Relaxed structures: Cs3Rb2AuBi2

Films of Cs3Rb2AuBi2 with (10-10) faces were cut to different thicknesses. Each has the bulk's composition, and bare surfaces. Indices refer to the conventional cell of the ordered crystal (R-3m). The in-plane lattice was held at the bulk's, and all atoms relaxed.

Cs3Rb2AuBi2 (R-3m), relaxed in r2SCAN+D4:
{"group": "R-3m", "cell": {"a": 6.406, "c": 30.261}, "sites": [["Au", "3b", 0, 0, 0.5], ["Bi", "6c", 0, 0, 0.409], ["Cs", "3a", 0, 0, 0], ["Cs", "6c", 0, 0, 0.1389], ["Rb", "6c", 0, 0, 0.2841]]}

The (10-10) surface of Cs3Rb2AuBi2 (R-3m), 5.5 Å film, relaxed in r2SCAN:
24
Lattice="6.4379 0 0 0 30.3851 0 0 0 16.6599" pbc="T T F"
Cs 3.219 14.879 4.793
Cs 3.219 20.939 5.187
Rb 3.219 9.841 5.593
Cs 3.219 25.067 6.368
Bi 3.219 17.877 7.246
Bi 0 22.726 7.418
Cs 0 5.456 7.472
Rb 3.219 29.368 7.455
Rb 0 19.049 7.897
Au 3.219 15.278 8.018
Bi 3.219 12.55 8.117
Cs 0 10.128 8.33
Au 0 25.321 8.33
Bi 3.219 7.707 8.543
Au 3.219 4.979 8.642
Rb 0 1.207 8.763
Cs 0 14.801 9.187
Rb 3.219 21.274 9.205
Bi 0 27.916 9.242
Bi 3.219 2.38 9.414
Cs 3.219 25.574 10.292
Rb 3.219 10.415 11.067
Cs 3.219 29.703 11.472
Cs 3.219 5.377 11.867

The (10-10) surface of Cs3Rb2AuBi2 (R-3m), 5.5 Å film, relaxed in PBEsol:
24
Lattice="6.3394 0 0 0 29.9994 0 0 0 16.6599" pbc="T T F"
Cs 3.17 14.824 5.181
Cs 3.17 20.511 5.435
Rb 3.17 9.904 5.586
Cs 3.17 24.606 6.39
Cs 0 5.503 7.173
Rb 3.17 28.841 7.295
Bi 0 22.397 7.492
Bi 3.17 17.678 7.662
Rb 0 1.195 8.227
Au 3.17 4.92 8.282
Cs 0 10 8.33
Bi 3.17 12.363 8.302
Au 0 24.999 8.33
Bi 3.17 7.636 8.358
Au 3.17 15.079 8.377
Rb 0 18.805 8.433
Bi 3.17 2.322 8.998
Bi 0 27.602 9.168
Rb 3.17 21.158 9.365
Cs 0 14.497 9.486
Cs 3.17 25.393 10.27
Rb 3.17 10.096 11.074
Cs 3.17 29.488 11.225
Cs 3.17 5.175 11.479

The (10-10) surface of Cs3Rb2AuBi2 (R-3m), 5.5 Å film, relaxed in r2SCAN+D4:
24
Lattice="6.405 0 0 0 30.2569 0 0 0 16.6599" pbc="T T F"
Cs 3.202 14.8 4.775
Cs 3.202 20.867 5.148
Rb 3.202 9.795 5.588
Cs 3.202 24.985 6.361
Bi 3.202 17.81 7.189
Bi 0 22.632 7.386
Cs 0 5.424 7.465
Rb 3.202 29.233 7.494
Rb 0 18.961 7.914
Au 3.202 15.223 7.998
Bi 3.202 12.496 8.116
Cs 0 10.086 8.33
Au 0 25.214 8.33
Bi 3.202 7.675 8.543
Rb 0 1.211 8.746
Au 3.202 4.948 8.662
Cs 0 14.747 9.195
Rb 3.202 21.195 9.166
Bi 0 27.796 9.274
Bi 3.202 2.361 9.471
Cs 3.202 25.443 10.299
Rb 3.202 10.376 11.072
Cs 3.202 29.561 11.512
Cs 3.202 5.371 11.885

The (10-10) surface of Cs3Rb2AuBi2 (R-3m), 9.1 Å film, relaxed in r2SCAN:
40
Lattice="6.4379 0 0 0 30.3851 0 0 0 20.3198" pbc="T T F"
Cs 0 4.96 5.163
Cs 3.219 21.096 5.184
Cs 3.219 25.187 6.11
Rb 3.219 29.243 6.091
Bi 3.219 2.339 6.53
Cs 3.219 15.992 6.564
Au 3.219 4.968 6.946
Rb 3.219 10.912 6.87
Bi 0 22.648 6.99
Bi 3.219 7.578 7.468
Au 0 25.336 7.725
Rb 0 1.403 8.063
Bi 0 28.036 8.19
Rb 0 19.251 8.369
Cs 0 13.78 8.735
Cs 0 6.317 9.206
Rb 3.219 21.726 9.316
Bi 3.219 17.929 9.875
Cs 3.219 26.324 9.969
Cs 3.219 0 10.16
Au 3.219 15.193 10.16
Cs 3.219 4.061 10.351
Bi 3.219 12.456 10.445
Rb 3.219 8.659 11.004
Cs 0 24.068 11.114
Cs 0 16.605 11.584
Rb 0 11.134 11.951
Bi 0 2.349 12.129
Rb 0 28.982 12.257
Au 0 5.049 12.595
Bi 3.219 22.807 12.852
Bi 0 7.737 13.33
Au 3.219 25.418 13.374
Rb 3.219 19.473 13.45
Cs 3.219 14.393 13.756
Bi 3.219 28.046 13.79
Rb 3.219 1.142 14.229
Cs 3.219 5.198 14.21
Cs 3.219 9.289 15.136
Cs 0 25.425 15.157

The (10-10) surface of Cs3Rb2AuBi2 (R-3m), 9.1 Å film, relaxed in PBEsol:
40
Lattice="6.3394 0 0 0 29.9994 0 0 0 20.3198" pbc="T T F"
Cs 0 4.859 5.239
Cs 3.17 20.806 5.226
Cs 3.17 24.832 6.181
Rb 3.17 28.852 6.178
Bi 3.17 2.302 6.541
Cs 3.17 15.786 6.614
Rb 3.17 10.786 6.913
Au 3.17 4.918 6.952
Bi 0 22.365 6.983
Bi 3.17 7.494 7.571
Au 0 25.02 7.764
Rb 0 1.415 8.088
Rb 0 18.978 8.313
Bi 0 27.694 8.267
Cs 0 13.561 8.776
Cs 0 6.313 9.252
Rb 3.17 21.447 9.282
Bi 3.17 17.714 9.856
Cs 3.17 25.998 10.01
Cs 3.17 0 10.16
Au 3.17 15 10.16
Cs 3.17 4.001 10.31
Bi 3.17 12.285 10.464
Rb 3.17 8.552 11.038
Cs 0 23.686 11.068
Cs 0 16.438 11.543
Rb 0 11.021 12.007
Bi 0 2.305 12.053
Rb 0 28.585 12.232
Au 0 4.979 12.556
Bi 3.17 22.506 12.749
Bi 0 7.635 13.336
Rb 3.17 19.214 13.406
Au 3.17 25.081 13.368
Cs 3.17 14.213 13.705
Bi 3.17 27.698 13.779
Rb 3.17 1.147 14.142
Cs 3.17 5.168 14.139
Cs 3.17 9.193 15.093
Cs 0 25.141 15.081

The (10-10) surface of Cs3Rb2AuBi2 (R-3m), 9.1 Å film, relaxed in r2SCAN+D4:
40
Lattice="6.405 0 0 0 30.2569 0 0 0 20.3198" pbc="T T F"
Cs 0 4.951 5.162
Cs 3.202 20.993 5.205
Cs 3.202 25.087 6.105
Rb 3.202 29.122 6.102
Bi 3.202 2.337 6.542
Cs 3.202 15.948 6.567
Rb 3.202 10.899 6.852
Au 3.202 4.964 6.964
Bi 0 22.556 7.005
Bi 3.202 7.577 7.468
Au 0 25.24 7.746
Rb 0 1.417 8.084
Bi 0 27.938 8.208
Rb 0 19.178 8.402
Cs 0 13.734 8.721
Cs 0 6.285 9.191
Rb 3.202 21.646 9.317
Bi 3.202 17.864 9.887
Cs 3.202 26.207 9.959
Cs 3.202 0 10.16
Au 3.202 15.128 10.16
Cs 3.202 4.05 10.361
Bi 3.202 12.393 10.433
Rb 3.202 8.611 11.003
Cs 0 23.972 11.129
Cs 0 16.523 11.599
Rb 0 11.079 11.917
Bi 0 2.319 12.112
Rb 0 28.84 12.236
Au 0 5.017 12.574
Bi 3.202 22.679 12.852
Bi 0 7.701 13.315
Au 3.202 25.293 13.356
Rb 3.202 19.358 13.468
Cs 3.202 14.309 13.753
Bi 3.202 27.92 13.777
Rb 3.202 1.135 14.218
Cs 3.202 5.17 14.215
Cs 3.202 9.264 15.115
Cs 0 25.306 15.158
